Relaxed structures: Pnma BaBr2(100) on Ia-3 Sc2O3(100)

2 cells of BaBr2(100) on 1 of Sc2O3(100), with [001] along [001]; the film is strained by −0.4% and −0.8% in the plane and +0.7% along its normal. The learned potential PET-MAD placed the film on the substrate, for up to three pairs of terminations. DFT then relaxed up to 6 Å on each side of the interface, with the rest of the substrate held and the rest of the film rigid, and the same atoms of each slab alone.

The interface (20 Ba, 40 Br, 96 O and 64 Sc atoms), relaxed in r2SCAN+rVV10:
220
Lattice="9.8413 0 0 0 9.8413 0 0 0 56" pbc="T T F"
O 6.272 3.726 6.578
O 8.486 6.121 6.577
Sc 5.436 2.523 7.736
Sc 7.379 4.925 7.693
Sc 9.33 7.316 7.74
Sc 2.461 0.001 8.146
O 3.631 1.706 8.425
O 1.294 8.139 8.423
O 6.395 1.089 8.726
O 8.736 3.509 8.732
O 6.023 6.335 8.731
O 8.369 8.752 8.727
O 1.22 0.989 9.232
O 6.046 3.674 9.249
O 8.712 6.167 9.248
O 3.703 8.853 9.233
Sc 7.507 2.391 9.899
Sc 7.256 7.45 9.9
Sc 5.036 0.363 10.004
Sc 9.727 9.479 10.006
Sc 2.496 2.328 10.098
Sc 9.573 4.614 10.119
Sc 5.191 5.227 10.12
Sc 2.428 7.515 10.1
O 3.816 3.744 10.925
O 1.106 6.099 10.924
O 8.817 1.152 10.983
O 5.946 8.691 10.984
O 1.144 3.413 11.234
O 3.778 6.429 11.235
O 3.425 1.072 11.305
O 1.496 8.77 11.305
O 6.117 1.499 11.434
O 8.262 3.804 11.386
O 6.502 6.04 11.386
O 8.647 8.345 11.433
Sc 7.38 0 12.137
Sc 2.46 4.919 12.052
Sc 9.483 2.446 12.468
Sc 4.604 2.463 12.462
Sc 0.318 7.379 12.462
Sc 5.28 7.397 12.467
Sc 2.46 0 12.837
Sc 7.38 4.921 12.869
O 1.17 1.522 13.527
O 6.091 3.399 13.527
O 8.671 6.442 13.527
O 3.75 8.32 13.527
O 8.32 1.066 13.632
O 3.399 3.855 13.632
O 1.522 5.987 13.632
O 6.442 8.775 13.632
O 3.855 1.17 13.983
O 8.775 3.75 13.983
O 5.987 6.091 13.983
O 1.066 8.671 13.983
Sc 0 0.351 14.922
Sc 2.46 2.46 14.922
Sc 7.381 2.46 14.922
Sc 4.921 4.57 14.922
Sc 0 5.272 14.922
Sc 2.46 7.381 14.922
Sc 7.381 7.381 14.922
Sc 4.921 9.49 14.922
O 5.987 1.17 15.861
O 1.066 3.75 15.861
O 3.855 6.091 15.861
O 8.775 8.671 15.861
O 1.522 1.066 16.212
O 6.442 3.855 16.212
O 8.32 5.987 16.212
O 3.399 8.775 16.212
O 8.671 1.522 16.316
O 3.75 3.399 16.316
O 1.17 6.442 16.316
O 6.091 8.32 16.316
Sc 7.381 0 17.031
Sc 2.46 4.921 17.031
Sc 0.351 2.46 17.382
Sc 5.272 2.46 17.382
Sc 4.57 7.381 17.382
Sc 9.49 7.381 17.382
Sc 2.46 0 17.733
Sc 7.381 4.921 17.733
O 3.75 1.522 18.448
O 8.671 3.399 18.448
O 6.091 6.442 18.448
O 1.17 8.32 18.448
O 6.442 1.066 18.552
O 1.522 3.855 18.552
O 3.399 5.987 18.552
O 8.32 8.775 18.552
O 1.066 1.17 18.904
O 5.987 3.75 18.904
O 8.775 6.091 18.904
O 3.855 8.671 18.904
Sc 4.921 0.351 19.842
Sc 2.46 2.46 19.842
Sc 7.381 2.46 19.842
Sc 0 4.57 19.842
Sc 4.921 5.272 19.842
Sc 2.46 7.381 19.842
Sc 7.381 7.381 19.842
Sc 0 9.49 19.842
O 8.775 1.17 20.781
O 3.855 3.75 20.781
O 1.066 6.091 20.781
O 5.987 8.671 20.781
O 3.399 1.066 21.132
O 8.32 3.855 21.132
O 6.442 5.987 21.132
O 1.522 8.775 21.132
O 6.091 1.522 21.237
O 1.17 3.399 21.237
O 3.75 6.442 21.237
O 8.671 8.32 21.237
Sc 7.381 0.003 21.907
Sc 2.461 4.919 21.899
Sc 4.562 2.439 22.306
Sc 9.521 2.458 22.31
Sc 0.36 7.39 22.308
Sc 5.241 7.378 22.302
Sc 7.386 4.916 22.719
Sc 2.46 9.836 22.652
O 8.342 1.048 23.431
O 1.189 1.503 23.354
O 3.344 3.819 23.397
O 1.579 6.009 23.411
O 3.724 8.319 23.362
O 6.419 8.793 23.405
O 6.058 3.417 23.526
O 8.719 6.407 23.524
O 3.888 1.152 23.792
O 8.755 3.734 23.843
O 6.018 6.098 23.824
O 1.027 8.671 23.802
Sc 7.362 7.56 24.622
Sc 7.407 2.288 24.662
Sc 4.677 4.61 24.658
Sc 0.258 5.218 24.684
Sc 0.062 0.349 24.788
Sc 4.851 9.46 24.782
Sc 2.562 2.386 24.854
Sc 2.357 7.434 24.875
O 6.158 0.983 25.558
O 1.118 3.672 25.617
O 3.81 6.144 25.604
O 8.608 8.822 25.61
O 1.497 1.081 26.045
O 3.782 3.513 26.048
O 8.654 1.642 26.149
O 1.166 6.29 26.093
O 6.08 8.152 26.053
O 3.419 8.731 26.077
Sc 7.38 0.015 26.73
Sc 2.51 4.874 27.031
Sc 4.457 7.396 27.038
Sc 0.493 2.408 27.051
O 1.417 3.651 28.314
O 3.736 6.011 28.314
Br 6.383 2.956 28.527
Br 6.255 8.543 28.951
Br 9.29 0.736 29.201
Br 8.68 5.931 29.602
Ba 5.317 5.587 30.205
Ba 0.616 3.488 30.62
Ba 0.59 8.176 30.937
Ba 5.903 1.019 30.973
Br 3.642 3.182 31.521
Br 3.694 8.363 31.455
Br 7.706 3.263 32.553
Br 7.679 8.4 32.596
Br 1.121 0.861 33.041
Br 1.198 5.79 33.082
Br 5.084 5.797 33.794
Br 5.06 0.882 34.067
Ba 8.145 0.884 34.847
Ba 8.145 5.805 34.847
Ba 3.224 3.344 34.863
Ba 3.224 8.264 34.863
Br 0.16 3.345 35.75
Br 0.16 8.266 35.75
Br 6.074 3.347 36.693
Br 6.074 8.268 36.693
Br 2.736 0.867 37.166
Br 2.736 5.787 37.166
Br 8.648 0.878 38.108
Br 8.648 5.799 38.108
Ba 5.583 0.873 38.998
Ba 0.662 3.336 39.011
Ba 5.583 5.794 38.998
Ba 0.662 8.257 39.011
Br 3.727 3.337 39.903
Br 3.727 8.258 39.903
Br 7.657 3.332 40.844
Br 7.657 8.252 40.844
Br 1.147 0.89 41.316
Br 1.147 5.811 41.316
Br 5.081 0.884 42.26
Br 5.081 5.804 42.26
Ba 8.145 0.884 43.148
Ba 8.145 5.805 43.148
Ba 3.224 3.344 43.164
Ba 3.224 8.264 43.164
Br 0.168 3.346 44.131
Br 0.168 8.267 44.131
Br 6.072 3.342 44.908
Br 6.072 8.263 44.908
Br 2.753 0.883 45.472
Br 2.753 5.804 45.472
Br 8.593 0.887 46.53
Br 8.593 5.807 46.53
Ba 5.501 0.882 47.112
Ba 5.501 5.803 47.112
Ba 0.945 3.35 47.497
Ba 0.945 8.271 47.497
Br 4.187 3.343 48.562
Br 4.187 8.263 48.562
Br 1.058 0.887 49.425
Br 1.058 5.808 49.425

The strained slab of Pnma BaBr2(100) alone (20 Ba and 40 Br atoms), relaxed in r2SCAN+rVV10:
60
Lattice="9.8413 0 0 0 9.8413 0 0 0 34.56" pbc="T T F"
Br 6.041 3.292 6.905
Br 6.037 8.213 6.905
Br 9.108 0.832 7.759
Br 9.109 5.753 7.758
Ba 5.901 0.832 8.816
Ba 5.902 5.753 8.815
Ba 0.57 3.293 9.182
Ba 0.57 8.213 9.182
Br 3.663 3.294 9.737
Br 3.662 8.214 9.738
Br 7.66 3.294 10.829
Br 7.66 8.214 10.83
Br 1.162 0.833 11.39
Br 1.163 5.753 11.39
Br 5.088 0.833 12.154
Br 5.088 5.754 12.154
Ba 8.148 0.834 13.119
Ba 3.227 3.293 13.135
Ba 8.148 5.755 13.119
Ba 3.227 8.214 13.135
Br 0.163 3.295 14.023
Br 0.163 8.215 14.023
Br 6.077 3.296 14.965
Br 6.077 8.217 14.965
Br 2.74 0.816 15.438
Br 2.74 5.737 15.438
Br 8.651 0.828 16.381
Br 8.651 5.748 16.381
Ba 5.586 0.823 17.27
Ba 0.666 3.285 17.284
Ba 5.586 5.743 17.27
Ba 0.666 8.206 17.284
Br 3.73 3.287 18.175
Br 3.73 8.207 18.175
Br 7.66 3.281 19.117
Br 7.66 8.202 19.117
Br 1.15 0.84 19.589
Br 1.15 5.761 19.589
Br 5.084 0.833 20.532
Br 5.084 5.754 20.532
Ba 8.148 0.834 21.421
Ba 3.227 3.293 21.436
Ba 8.148 5.755 21.421
Ba 3.227 8.214 21.436
Br 0.171 3.296 22.404
Br 0.171 8.216 22.404
Br 6.075 3.291 23.181
Br 6.075 8.212 23.181
Br 2.756 0.833 23.744
Br 2.756 5.753 23.744
Br 8.596 0.836 24.802
Br 8.596 5.757 24.802
Ba 5.504 0.832 25.384
Ba 5.504 5.752 25.384
Ba 0.949 3.3 25.769
Ba 0.949 8.22 25.769
Br 4.19 3.292 26.835
Br 4.19 8.213 26.835
Br 1.061 0.837 27.698
Br 1.061 5.757 27.698

The interface (20 Ba, 40 Br, 96 O and 64 Sc atoms), relaxed in r2SCAN+rVV10:
220
Lattice="9.8413 0 0 0 9.8413 0 0 0 56" pbc="T T F"
O 8.388 6.138 6.585
Sc 9.37 7.322 7.748
Sc 4.569 7.184 7.776
Sc 7.641 4.934 7.963
Sc 2.415 0.118 8.104
O 1.343 8.156 8.297
O 3.66 1.528 8.591
O 6.145 6.564 8.568
O 8.879 3.501 8.653
O 3.496 5.941 8.686
O 8.446 8.693 8.747
O 6.584 0.968 8.783
O 3.908 8.7 8.801
O 6.215 3.91 9.045
O 1.175 1.056 9.202
O 8.749 6.106 9.242
Sc 5.095 0.454 9.796
Sc 7.415 2.397 9.757
Sc 5.031 5.153 9.988
Sc 2.434 7.289 9.977
Sc 7.355 7.495 10.05
Sc 9.763 9.535 10.037
Sc 2.573 2.319 10.086
Sc 9.694 4.529 10.146
O 3.891 3.724 10.93
O 1.097 6.072 10.9
O 5.934 8.697 10.929
O 8.801 1.177 10.962
O 1.532 8.728 11.208
O 3.427 1.044 11.297
O 1.197 3.401 11.258
O 8.313 3.835 11.343
O 6.449 6.015 11.281
O 6.106 1.559 11.358
O 3.746 6.428 11.351
O 8.649 8.365 11.442
Sc 7.33 0.061 12.092
Sc 2.495 4.914 12.079
Sc 4.619 2.433 12.443
Sc 9.478 2.442 12.445
Sc 0.35 7.385 12.442
Sc 5.262 7.389 12.424
Sc 7.369 4.925 12.802
Sc 2.473 9.826 12.779
O 1.17 1.522 13.496
O 6.091 3.399 13.496
O 8.671 6.442 13.496
O 3.75 8.32 13.496
O 8.32 1.066 13.6
O 3.399 3.855 13.6
O 1.522 5.987 13.6
O 6.442 8.775 13.6
O 3.855 1.17 13.951
O 8.775 3.75 13.951
O 5.987 6.091 13.951
O 1.066 8.671 13.951
Sc 0 0.351 14.89
Sc 2.46 2.46 14.89
Sc 7.381 2.46 14.89
Sc 4.921 4.57 14.89
Sc 0 5.272 14.89
Sc 2.46 7.381 14.89
Sc 7.381 7.381 14.89
Sc 4.921 9.49 14.89
O 5.987 1.17 15.829
O 1.066 3.75 15.829
O 3.855 6.091 15.829
O 8.775 8.671 15.829
O 1.522 1.066 16.18
O 6.442 3.855 16.18
O 8.32 5.987 16.18
O 3.399 8.775 16.18
O 8.671 1.522 16.284
O 3.75 3.399 16.284
O 1.17 6.442 16.284
O 6.091 8.32 16.284
Sc 7.381 0 16.999
Sc 2.46 4.921 16.999
Sc 0.351 2.46 17.35
Sc 5.272 2.46 17.35
Sc 4.57 7.381 17.35
Sc 9.49 7.381 17.35
Sc 2.46 0 17.701
Sc 7.381 4.921 17.701
O 3.75 1.522 18.416
O 8.671 3.399 18.416
O 6.091 6.442 18.416
O 1.17 8.32 18.416
O 6.442 1.066 18.521
O 1.522 3.855 18.521
O 3.399 5.987 18.521
O 8.32 8.775 18.521
O 1.066 1.17 18.872
O 5.987 3.75 18.872
O 8.775 6.091 18.872
O 3.855 8.671 18.872
Sc 4.921 0.351 19.811
Sc 2.46 2.46 19.811
Sc 7.381 2.46 19.811
Sc 0 4.57 19.811
Sc 4.921 5.272 19.811
Sc 2.46 7.381 19.811
Sc 7.381 7.381 19.811
Sc 0 9.49 19.811
O 8.775 1.17 20.75
O 3.855 3.75 20.75
O 1.066 6.091 20.75
O 5.987 8.671 20.75
O 3.399 1.066 21.101
O 8.32 3.855 21.101
O 6.442 5.987 21.101
O 1.522 8.775 21.101
O 6.091 1.522 21.205
O 1.17 3.399 21.205
O 3.75 6.442 21.205
O 8.671 8.32 21.205
Sc 7.37 0.017 21.909
Sc 2.47 4.918 21.91
Sc 4.57 2.451 22.268
Sc 9.502 2.457 22.262
Sc 0.362 7.408 22.278
Sc 5.219 7.414 22.262
Sc 7.368 4.936 22.616
Sc 2.486 9.796 22.632
O 1.195 1.505 23.32
O 6.101 3.421 23.286
O 8.314 1.101 23.442
O 3.386 3.819 23.436
O 1.525 5.997 23.387
O 3.722 8.289 23.378
O 6.4 8.812 23.382
O 8.666 6.433 23.459
O 3.896 1.154 23.785
O 8.784 3.767 23.799
O 5.957 6.122 23.751
O 1.04 8.682 23.765
Sc 0.154 5.312 24.599
Sc 7.267 7.539 24.594
Sc 0.041 0.35 24.718
Sc 2.521 2.356 24.706
Sc 7.394 2.522 24.662
Sc 4.855 4.671 24.69
Sc 4.745 9.409 24.911
Sc 2.424 7.464 24.957
O 1.116 3.747 25.549
O 8.66 8.761 25.475
O 3.63 5.922 25.613
O 5.977 1.196 25.833
O 6.402 3.926 25.905
O 1.425 1.176 26.043
O 6.141 8.332 26.032
O 3.263 8.862 25.989
O 1.022 6.314 26.131
O 8.624 1.613 26.174
O 3.744 3.294 26.19
Sc 7.4 9.719 26.57
Sc 2.329 4.904 26.733
Sc 0.431 2.513 26.956
Sc 5.396 2.694 26.955
O 1.535 3.662 28.293
Br 7.576 3.205 28.755
Br 7.628 8.434 28.893
Br 4.479 5.753 29.116
Br 4.571 1.045 29.259
Ba 2.977 8.3 30.339
Ba 2.641 3.43 30.398
Ba 7.495 5.787 30.657
Ba 7.475 0.934 30.945
Br 9.8 8.285 31.507
Br 9.558 3.36 31.624
Br 5.64 3.393 32.431
Br 5.636 8.268 32.351
Br 2.465 0.859 32.807
Br 2.456 5.89 32.821
Br 8.226 5.861 33.87
Br 8.241 0.882 34.017
Ba 5.173 0.908 34.77
Ba 0.253 3.368 34.786
Ba 5.173 5.829 34.77
Ba 0.253 8.288 34.786
Br 3.316 3.369 35.674
Br 3.316 8.29 35.674
Br 7.243 3.371 36.616
Br 7.243 8.291 36.616
Br 0.74 0.891 37.089
Br 0.74 5.811 37.089
Br 4.67 0.902 38.032
Br 4.67 5.823 38.032
Ba 7.734 0.897 38.922
Ba 2.814 3.36 38.935
Ba 7.734 5.818 38.922
Ba 2.814 8.28 38.935
Br 9.591 3.361 39.826
Br 9.591 8.282 39.826
Br 5.661 3.356 40.768
Br 5.661 8.276 40.768
Br 2.329 0.914 41.24
Br 2.329 5.835 41.24
Br 8.237 0.907 42.184
Br 8.237 5.828 42.184
Ba 5.173 0.908 43.072
Ba 0.253 3.368 43.088
Ba 5.173 5.829 43.072
Ba 0.253 8.288 43.088
Br 3.308 3.37 44.055
Br 3.308 8.291 44.055
Br 7.246 3.366 44.832
Br 7.246 8.287 44.832
Br 0.723 0.907 45.395
Br 0.723 5.828 45.395
Br 4.724 0.91 46.453
Br 4.724 5.831 46.453
Ba 7.817 0.906 47.035
Ba 7.817 5.827 47.035
Ba 2.531 3.374 47.42
Ba 2.531 8.295 47.42
Br 9.131 3.367 48.486
Br 9.131 8.287 48.486
Br 2.418 0.911 49.349
Br 2.418 5.832 49.349
